Relaxed structures from a DFT study of C on Se's site in free-standing monolayer 1T-HfSe2

They can include metastable forms and reference structures, such as a clean host or a free molecule. Learned potentials proposed many of the starting structures, and made any amorphous part.

A slab (CHf36Se71, charge -2), relaxed in rev-vdW-DF2:
108
Lattice="22.4991 0 0 -11.2495 19.4848 0 0 0 19" pbc="T T F"
Se 1.942 1.043 7.843
Se 20.556 1.043 7.843
Se 0 4.41 7.842
Se 16.852 1.068 7.95
Se 3.747 4.329 7.899
Se 18.754 4.329 7.901
Se 7.476 17.308 7.949
Se 11.25 17.323 7.9
Se 5.647 1.068 7.95
Se 9.379 1.07 7.99
Se 13.119 1.07 7.99
Se 7.51 4.326 7.953
Se 11.25 4.32 7.974
Se 14.99 4.326 7.954
Se -1.874 7.605 7.951
Se 1.873 7.605 7.95
Se 5.625 7.588 7.953
Se 9.376 7.578 7.957
Se 13.124 7.579 7.958
Se 16.874 7.589 7.955
Se -3.742 10.836 7.993
Se -0.001 10.835 8.004
Se 3.741 10.836 7.99
Se 7.491 10.83 7.972
Se 11.25 10.824 7.958
Se 15.008 10.83 7.976
Se -5.611 14.074 7.993
Se -1.872 14.074 8.016
Se 1.871 14.075 8.014
Se 5.611 14.075 7.989
Se 9.366 14.066 7.953
Se 13.134 14.066 7.954
Se -7.475 17.307 7.951
Se -3.742 17.315 8.004
Se 0 17.316 8.015
Se 3.741 17.315 8.002
Hf 3.699 0.029 9.506
Hf 18.8 0.03 9.506
Hf 0 0.246 9.541
Hf -1.664 3.127 9.539
Hf 1.663 3.127 9.539
Hf 5.538 3.248 9.481
Hf 9.351 3.244 9.545
Hf 13.147 3.244 9.546
Hf 16.958 3.25 9.481
Hf -3.708 6.421 9.483
Hf 0.002 6.441 9.507
Hf 3.712 6.422 9.481
Hf 7.479 6.482 9.513
Hf 11.25 6.487 9.528
Hf 15.022 6.483 9.515
Hf -5.611 9.725 9.548
Hf 5.611 9.725 9.545
Hf 9.368 9.746 9.527
Hf 13.131 9.747 9.529
Hf -7.508 13.012 9.548
Hf 7.509 13.012 9.545
Hf 11.249 13.016 9.514
Hf 9.418 16.311 9.48
Hf 13.08 16.309 9.482
Hf 7.476 0.014 9.573
Hf 11.25 0.009 9.581
Hf 15.024 0.014 9.572
Hf -1.875 9.715 9.574
Hf 1.875 9.715 9.572
Hf -3.758 12.986 9.584
Hf 0 12.98 9.589
Hf 3.757 12.987 9.58
Hf -1.884 16.243 9.59
Hf 1.883 16.243 9.588
Hf -5.649 16.253 9.575
Hf 5.649 16.253 9.57
C 0 2.167 10.306
Se 3.714 2.165 11.077
Se 7.472 2.189 11.104
Se 11.25 2.182 11.127
Se 15.027 2.188 11.104
Se 18.786 2.166 11.077
Se -1.857 5.38 11.078
Se 1.858 5.38 11.076
Se 5.603 5.4 11.081
Se 9.366 5.422 11.105
Se 13.132 5.422 11.105
Se 16.895 5.4 11.083
Se -3.756 8.625 11.106
Se 0.001 8.637 11.119
Se 3.757 8.625 11.103
Se 7.503 8.649 11.104
Se 14.995 8.648 11.107
Se 11.249 8.66 11.101
Se -5.639 11.899 11.13
Se 1.881 11.898 11.149
Se 5.639 11.899 11.126
Se 9.386 11.91 11.105
Se 13.112 11.91 11.106
Se -7.534 15.167 11.106
Se 3.762 15.155 11.148
Se 7.533 15.167 11.103
Se 11.249 15.18 11.082
Se -9.394 18.434 11.078
Se -5.645 18.414 11.119
Se -1.88 18.413 11.15
Se 1.881 18.412 11.149
Se 5.644 18.413 11.117
Se 9.394 18.434 11.077
Se -1.88 11.898 11.151
Se -3.761 15.156 11.151
Se 0.001 15.155 11.158
